Relaxed crystal structures

Pb2PdBr6 (P21/c), relaxed in r2SCAN+rVV10:
{"group": "P2_1/c", "cell": {"a": 10.726, "b": 7.111, "c": 7.597, "beta": 110.57}, "sites": [["Pd", "2a", 0, 0, 0], ["Pb", "4e", 0.3012, 0.5429, 0.0613], ["Br", "4e", 0.2167, 0.1405, 0.1779], ["Br", "4e", 0.1001, 0.828, 0.8003], ["Br", "4e", 0.5196, 0.247, 0.5881]]}

Pb2PtBr6 (P21/c), relaxed in r2SCAN+rVV10:
{"group": "P2_1/c", "cell": {"a": 10.668, "b": 7.206, "c": 7.692, "beta": 111.06}, "sites": [["Pt", "2a", 0, 0, 0], ["Pb", "4e", 0.3023, 0.5427, 0.0626], ["Br", "4e", 0.2121, 0.1456, 0.187], ["Br", "4e", 0.1103, 0.8376, 0.8154], ["Br", "4e", 0.5192, 0.2446, 0.5877]]}

Pb2OsBr6 (P21/c), relaxed in r2SCAN+rVV10:
{"group": "P2_1/n", "cell": {"a": 6.83, "b": 7.521, "c": 9.718, "beta": 89.34}, "sites": [["Os", "2a", 0, 0, 0], ["Pb", "4e", 0.9733, 0.5996, 0.2488], ["Br", "4e", 0.104, 0.9855, 0.2474], ["Br", "4e", 0.3117, 0.1728, 0.9538], ["Br", "4e", 0.8289, 0.293, 0.0473]]}

PtAu2Br6 (C2/m), relaxed in r2SCAN+rVV10:
{"group": "C2/m", "cell": {"a": 10.638, "b": 7.465, "c": 7.328, "beta": 116.53}, "sites": [["Pt", "2a", 0, 0, 0], ["Au", "4h", 0, 0.2007, 0.5], ["Br", "8j", 0.1011, 0.2365, 0.2648], ["Br", "4i", 0.7761, 0, 0.028]]}

Hg2PtBr6 (P-1), relaxed in r2SCAN+rVV10:
{"group": "P-1", "cell": {"a": 6.385, "b": 6.457, "c": 6.427, "alpha": 100.23, "beta": 98.23, "gamma": 96.27}, "sites": [["Pt", "1a", 0, 0, 0], ["Hg", "2i", 0.4542, 0.3686, 0.3186], ["Br", "2i", 0.3198, 0.1934, 0.9077], ["Br", "2i", 0.9247, 0.336, 0.2149], ["Br", "2i", 0.2227, 0.9365, 0.3271]]}

K2PtBr6 (P21/c), relaxed in r2SCAN+rVV10:
{"group": "P2_1/n", "cell": {"a": 7.074, "b": 7.087, "c": 10.591, "beta": 90.76}, "sites": [["Pt", "2a", 0, 0, 0], ["K", "4e", 0.986, 0.5292, 0.2503], ["Br", "4e", 0.0291, 1.0084, 0.2339], ["Br", "4e", 0.2839, 0.2045, 0.9848], ["Br", "4e", 0.7955, 0.2846, 0.0081]]}
